Relaxed structures: I-42d SiO2(101) on I41/a SrAu2O4(110)

4 cells of SiO2(101) on 2 of SrAu2O4(110), with [10-1] along [1-10]; the film is strained by +4.4% and −0.6% in the plane and +0.1% along its normal. The learned potential PET-MAD placed the film on the substrate, for up to three pairs of terminations. DFT then relaxed up to 6 Å on each side of the interface, with the rest of the substrate held and the rest of the film rigid, and the same atoms of each slab alone.

The interface (36 Au, 152 O, 40 Si and 18 Sr atoms), relaxed in r2SCAN+rVV10:
246
Lattice="5.68 6.6343 0 -7.7489 6.6343 0 0 0 53.76" pbc="T T F"
Au 0.879 2.784 6.62
Au -0.156 9.419 6.62
O -5.476 8.145 6.94
O 1.238 8.145 6.94
O -0.823 2.565 7.366
O -1.857 9.199 7.366
Sr -1.152 6.555 7.77
Sr 5.562 6.555 7.77
O -3.558 6.751 8.002
O 3.156 6.751 8.002
O -2.242 4.502 8.422
O -3.277 11.136 8.422
Au -4.11 4.982 8.73
Au 2.604 4.982 8.73
Au -4.549 8.316 8.694
Au 2.166 8.316 8.694
O -6.02 5.542 9.207
O 0.694 5.542 9.207
O 2.1 3.187 9.462
O 1.065 9.821 9.462
Sr -0.556 3.355 9.776
Sr -1.591 9.99 9.776
O -0.01 0.774 10.13
O -1.044 7.408 10.13
O -3.548 8.395 10.431
O 3.166 8.395 10.431
Au -6.078 6.636 10.891
Au -2.719 6.641 10.932
Au 0.637 6.636 10.891
Au 3.995 6.641 10.932
O -1.901 4.882 11.452
O -2.936 11.516 11.452
O -4.406 5.877 11.704
O 2.309 5.877 11.704
Sr 2.825 3.318 11.952
Sr 1.791 9.952 11.952
O 0.241 3.437 12.294
O -0.793 10.071 12.294
O -6.142 7.744 12.582
O 0.572 7.744 12.582
Au -0.259 1.659 13.09
Au -0.776 4.976 13.09
Au -1.293 8.293 13.09
Au -1.81 11.61 13.09
O -2.124 2.207 13.598
O -3.158 8.841 13.598
O -1.793 6.515 13.886
O 4.922 6.515 13.886
Sr -4.392 6.634 14.182
Sr 2.323 6.634 14.182
O -3.873 4.085 14.477
O 2.841 4.085 14.477
O 0.332 5.075 14.766
O -0.702 11.71 14.766
Au -2.196 3.317 15.274
Au 1.161 3.317 15.274
Au -3.23 9.951 15.274
Au 0.127 9.951 15.274
O -5.758 8.193 15.781
O 0.956 8.193 15.781
O -0.518 2.549 16.07
O -1.553 9.184 16.07
Sr 0 0 16.365
Sr -1.034 6.634 16.365
O -3.633 6.754 16.661
O 3.081 6.754 16.661
O -2.268 4.427 16.949
O -3.302 11.062 16.949
Au -4.133 4.976 17.457
Au 2.581 4.976 17.457
Au -4.65 8.293 17.457
Au 2.064 8.293 17.457
O -5.998 5.524 17.965
O 0.716 5.524 17.965
O 2.082 3.198 18.253
O 1.047 9.832 18.253
Sr -0.517 3.317 18.549
Sr -1.552 9.951 18.549
O 0.001 0.768 18.844
O -1.033 7.402 18.844
O -3.542 8.393 19.133
O 3.172 8.393 19.133
Au -6.07 6.634 19.64
Au -2.713 6.634 19.64
Au 0.644 6.634 19.64
Au 4.001 6.634 19.64
O -1.884 4.876 20.148
O -2.918 11.51 20.148
O -4.393 5.867 20.437
O 2.322 5.867 20.437
Sr -3.878 3.319 20.734
Sr 2.83 3.317 20.716
O -0.799 10.061 21.022
O 0.241 3.488 21.104
O -6.144 7.767 21.316
O 0.516 7.768 21.273
Au -1.336 8.31 21.821
Au -1.781 11.621 21.802
Au -0.234 1.7 21.876
Au -0.818 4.997 21.878
O -2.096 2.256 22.422
O -3.197 8.894 22.367
O 4.979 6.531 22.572
O -1.857 6.544 22.651
Sr 2.298 6.586 22.712
Sr -4.426 6.651 22.947
O 2.701 4.009 23.267
O -3.792 4.134 23.263
O -0.664 11.734 23.482
O 0.223 5.115 23.619
Au -3.293 9.977 24.041
Au 0.17 9.97 23.971
Au -2.167 3.354 24.101
O 0.99 8.139 24.092
Au 1.119 3.437 24.266
O -1.564 9.23 24.647
O 3.385 6.659 24.727
O -5.719 8.36 24.679
Sr -1.195 6.852 25.107
Sr -2.099 13.125 25.117
O -0.557 2.612 25.322
Au 1.788 7.134 25.646
O -4.136 6.373 25.672
O -1.962 4.569 25.82
O -3.337 11.001 25.777
Au -4.74 8.187 26.384
O 0.349 8.253 26.626
Si -1.393 3.288 26.652
O -2.662 2.355 27.034
Si 3.35 4.604 26.993
Si -4.918 5.668 26.981
O -6.453 5.928 26.977
O 2.344 5.874 27.053
O 2.417 3.261 27.157
O -4.471 4.155 27.281
Si 1.417 9.197 27.393
O -0.539 3.475 28.01
O -4.186 6.725 28.142
O -3.457 11.519 28.326
O 1.323 8.678 28.899
Si -0.574 3.546 29.652
Si 4.002 5.402 29.82
Si -4.369 6.932 29.765
O 3.435 6.918 29.945
O -0.701 5.109 30.031
O -4.551 8.507 30.042
O -0.407 10.201 30.033
Si 0.331 8.778 30.144
O -0.843 7.689 30.243
O -1.882 2.821 30.269
O 0.756 2.901 30.328
O -5.657 6.153 30.327
O 2.823 4.489 30.438
O -3.052 6.321 30.47
O -2.391 11.859 30.721
Si 2.317 3.016 30.78
Si -1.466 6.309 30.778
Si 3.025 8.169 30.882
Si -0.821 11.517 30.853
O 1.459 8.514 31.279
O -1.263 6.151 32.372
O 3.514 7.809 32.372
O -5.138 9.468 32.372
O -0.36 11.126 32.372
Si 2.308 3.222 33.907
Si -1.567 6.539 33.907
Si 3.21 8.197 33.907
Si -0.664 11.515 33.907
O -2.781 3.15 34.021
O 1.996 4.808 34.021
O -6.655 6.467 34.021
O -1.878 8.125 34.021
O 0.987 2.443 34.402
O -2.887 5.76 34.402
O 1.89 7.418 34.402
O -1.985 10.736 34.402
O -1.194 1.082 34.787
O -5.069 4.399 34.787
O -0.292 6.058 34.787
O -4.166 9.375 34.787
Si 0.422 1.018 34.9
Si -3.453 4.336 34.9
Si 1.325 5.994 34.9
Si -2.55 9.311 34.9
O -3.021 4.097 36.435
O 1.756 5.756 36.435
O -6.895 7.415 36.435
O -2.118 9.073 36.435
Si 0.55 1.169 37.97
Si -3.325 4.486 37.97
Si 1.453 6.144 37.97
Si -2.422 9.461 37.97
O 0.238 2.755 38.084
O -3.636 6.072 38.084
O 1.141 7.731 38.084
O -2.733 11.048 38.084
O 0.132 5.365 38.465
O 4.909 7.024 38.465
O -3.742 8.682 38.465
O 1.035 10.341 38.465
O -2.049 4.005 38.849
O 2.728 5.663 38.849
O -5.924 7.322 38.849
O -1.147 8.98 38.849
Si -0.433 3.941 38.963
Si 4.344 5.6 38.963
Si -4.308 7.258 38.963
Si 0.47 8.917 38.963
O -0.001 3.703 40.498
O -3.876 7.02 40.498
O 0.901 8.679 40.498
O -2.973 11.996 40.498
Si 4.084 5.63 41.925
Si 0.21 8.947 41.925
Si -0.551 3.912 42.007
Si -4.425 7.229 42.007
O 2.747 4.778 42.104
O 3.672 7.163 42.121
O -1.128 8.095 42.104
O -0.203 10.48 42.121
O -0.984 5.46 42.156
O -4.859 8.777 42.156
O -1.929 3.09 42.315
O -5.804 6.407 42.315
Si 2.303 3.432 42.91
Si -1.571 6.749 42.91
O 0.682 3.453 42.981
O -3.193 6.77 42.981
Si 3.161 8.417 43.028
Si -0.714 11.734 43.028
O 1.371 8.416 43.076
O -2.503 11.734 43.076
O -0.687 6.805 44.291
O -4.561 10.122 44.291
O -2.021 1.798 44.525
O -5.895 5.115 44.525
Si 0.417 7.906 44.722
Si -3.458 11.223 44.722
O 3.554 5.945 44.992
O -0.321 9.262 44.992
O 1.577 7.358 45.634
O -2.298 10.675 45.634
Si 3.236 7.383 45.794
Si -0.638 10.701 45.794
O 3.89 7.644 47.126
O 0.015 10.961 47.126

The interface (36 Au, 152 O, 40 Si and 18 Sr atoms), relaxed in r2SCAN+rVV10:
246
Lattice="5.68 6.6343 0 -7.7489 6.6343 0 0 0 53.76" pbc="T T F"
Au 0.879 2.784 6.861
Au -0.156 9.419 6.861
O -5.476 8.145 7.18
O 1.238 8.145 7.18
O -0.823 2.565 7.606
O -1.857 9.199 7.606
Sr -1.152 6.555 8.011
Sr 5.562 6.555 8.011
O -3.558 6.751 8.242
O 3.156 6.751 8.242
O -2.242 4.502 8.663
O -3.277 11.136 8.663
Au -4.549 8.316 8.935
Au 2.166 8.316 8.935
Au -4.11 4.982 8.97
Au 2.604 4.982 8.97
O -6.02 5.542 9.447
O 0.694 5.542 9.447
O 2.1 3.187 9.702
O 1.065 9.821 9.702
Sr -0.556 3.355 10.017
Sr -1.591 9.99 10.017
O -0.01 0.774 10.37
O -1.044 7.408 10.37
O -3.548 8.395 10.671
O 3.166 8.395 10.671
Au -6.078 6.636 11.131
Au 0.637 6.636 11.131
Au -2.719 6.641 11.172
Au 3.995 6.641 11.172
O -1.901 4.882 11.692
O -2.936 11.516 11.692
O -4.406 5.877 11.945
O 2.309 5.877 11.945
Sr 2.825 3.318 12.192
Sr 1.791 9.952 12.192
O 0.241 3.437 12.534
O -0.793 10.071 12.534
O -6.142 7.744 12.823
O 0.572 7.744 12.823
Au -0.259 1.659 13.331
Au -0.776 4.976 13.331
Au -1.293 8.293 13.331
Au -1.81 11.61 13.331
O -2.124 2.207 13.838
O -3.158 8.841 13.838
O -1.793 6.515 14.127
O 4.922 6.515 14.127
Sr -4.392 6.634 14.422
Sr 2.323 6.634 14.422
O -3.873 4.085 14.718
O 2.841 4.085 14.718
O 0.332 5.075 15.006
O -0.702 11.71 15.006
Au -2.196 3.317 15.514
Au 1.161 3.317 15.514
Au -3.23 9.951 15.514
Au 0.127 9.951 15.514
O -5.758 8.193 16.022
O 0.956 8.193 16.022
O -0.518 2.549 16.31
O -1.553 9.184 16.31
Sr 0 0 16.606
Sr -1.034 6.634 16.606
O -3.633 6.754 16.901
O 3.081 6.754 16.901
O -2.268 4.427 17.19
O -3.302 11.062 17.19
Au -4.133 4.976 17.698
Au 2.581 4.976 17.698
Au -4.65 8.293 17.698
Au 2.064 8.293 17.698
O -5.998 5.524 18.205
O 0.716 5.524 18.205
O 2.082 3.198 18.494
O 1.047 9.832 18.494
Sr -0.517 3.317 18.789
Sr -1.552 9.951 18.789
O 0.001 0.768 19.085
O -1.033 7.402 19.085
O -3.542 8.393 19.373
O 3.172 8.393 19.373
Au -6.07 6.634 19.881
Au -2.713 6.634 19.881
Au 0.644 6.634 19.881
Au 4.001 6.634 19.881
O -1.884 4.876 20.389
O -2.918 11.51 20.389
O -4.393 5.867 20.677
O 2.322 5.867 20.677
Sr 2.8 3.312 20.912
Sr -3.843 3.315 21.031
O -0.74 10.101 21.227
O 0.188 3.411 21.306
O 0.604 7.742 21.547
O -6.189 7.737 21.556
Au -1.26 8.316 21.976
Au -1.79 11.609 22.041
Au -0.295 1.645 22.115
Au -0.794 4.966 22.08
O -3.13 8.914 22.338
O -2.134 2.225 22.756
O 4.901 6.475 22.847
O -1.782 6.554 22.816
Sr -4.383 6.583 23.158
Sr 2.314 6.559 23.176
O 2.758 4.038 23.358
O -3.761 4.133 23.681
O -0.681 11.723 23.724
O 0.282 5.019 23.79
Au -3.273 9.954 24.056
Au 0.151 9.977 24.217
Au 1.154 3.271 24.275
Au -2.08 3.274 24.46
O 0.903 8.133 24.562
O -5.806 8.12 24.723
O -1.603 9.146 24.72
O -0.433 2.405 25.081
Sr 5.531 6.556 25.302
Sr -1.222 6.727 25.253
O -3.742 6.643 25.649
O 3.085 6.804 25.551
O -3.763 10.469 25.932
Au -4.237 8.497 26.021
O -1.722 4.44 26.147
Au 1.794 8.029 26.287
O 0.329 9.349 26.817
O 4.889 5.976 27.519
Si -1.425 4.441 27.722
O -1.465 6.03 28.145
Si -5.098 7.814 28.164
O 2.792 7.787 28.186
Si -0.425 9.604 28.204
O 0.036 3.905 28.266
O 2.268 5.312 28.312
O -6.449 7.012 28.304
O -1.089 11.045 28.348
Si 3.565 6.272 28.388
O -1.674 8.572 28.41
O -2.613 3.719 28.542
O -5.323 9.344 28.548
O -3.831 7.111 28.843
Si 1.529 4.006 28.902
Si -2.21 7.189 28.998
Si -1.753 12.427 28.969
Si 2.334 9.077 29.165
O 0.741 9.256 29.327
O 4.466 6.175 29.752
O 1.629 4 30.505
O -1.013 12.269 30.495
O -1.914 7.077 30.575
O 2.907 8.763 30.619
Si -1.404 12.501 32.032
Si 1.545 4.22 32.091
Si -2.307 7.506 32.083
Si 2.472 9.175 32.116
O 0.358 0.814 32.249
O -3.519 4.125 32.222
O -2.641 9.088 32.208
O 1.274 5.8 32.255
O 0.24 3.423 32.587
O -3.635 6.741 32.587
O 1.143 8.399 32.587
O -2.732 11.716 32.587
O -1.942 2.063 32.972
O 2.836 3.721 32.972
O -5.816 5.38 32.972
O -1.039 7.039 32.972
Si -0.325 1.999 33.086
Si -4.2 5.317 33.086
Si 0.577 6.975 33.086
Si -3.297 10.292 33.086
O 0.106 1.761 34.62
O -3.768 5.078 34.62
O 1.009 6.737 34.62
O -2.865 10.054 34.62
Si -0.197 2.15 36.155
Si -4.072 5.467 36.155
Si 0.705 7.125 36.155
Si -3.169 10.443 36.155
O -0.509 3.736 36.269
O 4.268 5.395 36.269
O -4.383 7.053 36.269
O 0.394 8.712 36.269
O -1.518 1.37 36.65
O -5.392 4.688 36.65
O -0.615 6.346 36.65
O -4.49 9.663 36.65
O 1.078 1.668 37.035
O -2.797 4.986 37.035
O 1.981 6.644 37.035
O -1.894 9.961 37.035
Si -1.18 4.922 37.148
Si 3.597 6.581 37.148
Si -5.055 8.239 37.148
Si -0.278 9.898 37.148
O -0.749 4.684 38.683
O 4.029 6.342 38.683
O -4.623 8.001 38.683
O 0.154 9.66 38.683
Si -1.052 5.072 40.218
Si 3.725 6.731 40.218
Si -4.927 8.389 40.218
Si -0.15 10.048 40.218
O 2.511 3.342 40.332
O -1.364 6.659 40.332
O 3.413 8.317 40.332
O -0.461 11.634 40.332
O -2.373 4.293 40.712
O 2.404 5.952 40.712
O -6.247 7.61 40.712
O -1.47 9.269 40.712
O 0.223 4.591 41.097
O 5 6.25 41.097
O -3.652 7.908 41.097
O 1.126 9.567 41.097
Si -2.938 2.869 41.211
Si 1.839 4.528 41.211
Si -6.813 6.186 41.211
Si -2.035 7.845 41.211
O -2.522 2.64 42.767
O 2.187 4.216 42.756
O -6.396 5.957 42.767
O -1.688 7.533 42.756
Si -3.018 2.725 44.293
Si 1.859 4.605 44.29
Si -6.892 6.042 44.293
Si -2.015 7.922 44.29
O 1.327 6.099 44.38
O -2.547 9.416 44.38
O 1.313 8.654 44.627
O -2.562 11.971 44.627
O 0.739 1.02 44.67
O 0.483 3.692 44.702
O -3.136 4.337 44.67
O -3.392 7.009 44.702
Si -0.158 2.289 44.836
Si -4.033 5.606 44.836
O -1.697 2.179 45.137
O -5.571 5.497 45.137
O 3.03 4.078 45.225
O -0.844 7.395 45.225
Si 0.793 7.269 45.449
Si -3.081 10.586 45.449
O 1.34 7.132 46.876
O -2.534 10.45 46.876

The strained slab of I-42d SiO2(101) alone (80 O and 40 Si atoms), relaxed in r2SCAN+rVV10:
120
Lattice="5.68 6.6343 0 -7.7489 6.6343 0 0 0 33.6" pbc="T T F"
O 0.428 7.994 7.021
O -3.449 11.32 7.022
O 1.963 3.736 8.146
O -1.91 7.053 8.146
Si 3.116 4.891 8.182
O 2.358 6.335 8.198
Si 1.609 7.784 8.183
Si -0.758 8.208 8.178
O 2.772 8.929 8.153
O -1.517 9.652 8.181
Si -2.266 11.101 8.179
O -1.103 12.245 8.153
O -0.467 2.98 9.178
O -4.341 6.297 9.176
Si 1.151 2.928 9.313
Si -2.082 3.088 9.32
O -2.373 4.672 9.304
Si -2.723 6.245 9.313
Si -5.957 6.404 9.319
O -6.247 7.989 9.303
O 0.425 8.008 9.353
O -3.446 11.315 9.353
O 1.73 3.676 10.633
O -2.145 6.994 10.633
O -2.651 2.345 10.651
O -6.524 5.662 10.651
Si 1.581 4.123 12.175
Si -2.294 7.44 12.175
Si 2.508 9.128 12.179
Si -1.366 12.445 12.179
O 0.357 0.748 12.313
O -3.517 4.065 12.313
O 1.284 5.711 12.303
O -2.59 9.028 12.303
O 0.268 3.354 12.677
O -3.606 6.672 12.677
O 1.171 8.33 12.677
O -2.703 11.647 12.677
O -1.913 1.994 13.062
O 2.864 3.652 13.062
O -5.787 5.311 13.062
O -1.01 6.97 13.062
Si -0.297 1.93 13.175
Si -4.171 5.247 13.175
Si 0.606 6.906 13.175
Si -3.269 10.223 13.175
O 0.135 1.692 14.71
O -3.74 5.009 14.71
O 1.038 6.668 14.71
O -2.837 9.985 14.71
Si -0.169 2.08 16.244
Si -4.043 5.398 16.244
Si 0.734 7.056 16.244
Si -3.14 10.373 16.244
O -0.48 3.667 16.358
O 4.297 5.326 16.358
O -4.355 6.984 16.358
O 0.422 8.643 16.358
O -1.489 1.301 16.739
O -5.364 4.619 16.739
O -0.587 6.277 16.739
O -4.461 9.594 16.739
O 1.106 1.599 17.124
O -2.768 4.916 17.124
O 2.009 6.575 17.124
O -1.865 9.892 17.124
Si -1.152 4.853 17.238
Si 3.625 6.512 17.238
Si -5.026 8.17 17.238
Si -0.249 9.829 17.238
O -0.72 4.615 18.772
O 4.057 6.273 18.772
O -4.595 7.932 18.772
O 0.183 9.591 18.772
Si -1.024 5.003 20.307
Si 3.753 6.662 20.307
Si -4.898 8.32 20.307
Si -0.121 9.979 20.307
O 2.539 3.272 20.421
O -1.335 6.59 20.421
O 3.442 8.248 20.421
O -0.432 11.565 20.421
O -2.344 4.224 20.802
O 2.433 5.883 20.802
O -6.219 7.541 20.802
O -1.442 9.2 20.802
O 0.251 4.522 21.187
O 5.029 6.18 21.187
O -3.623 7.839 21.187
O 1.154 9.498 21.187
Si -2.91 2.8 21.3
Si 1.868 4.458 21.3
Si -6.784 6.117 21.3
Si -2.007 7.776 21.3
O 2.216 4.147 22.845
O -1.659 7.464 22.845
O -2.493 2.571 22.856
O -6.368 5.888 22.856
Si -2.989 2.656 24.382
Si 1.888 4.536 24.38
Si -6.864 5.973 24.382
Si -1.987 7.853 24.38
O 1.356 6.03 24.469
O -2.519 9.347 24.469
O 1.341 8.585 24.717
O -2.533 11.902 24.717
O 0.767 0.951 24.759
O 0.511 3.623 24.791
O -3.107 4.268 24.759
O -3.363 6.94 24.791
Si -0.13 2.22 24.925
Si -4.004 5.537 24.925
O -1.668 2.11 25.227
O -5.543 5.427 25.227
O 3.059 4.009 25.314
O -0.816 7.326 25.314
Si 0.822 7.2 25.538
Si -3.052 10.517 25.538
O 1.369 7.063 26.966
O -2.505 10.381 26.966
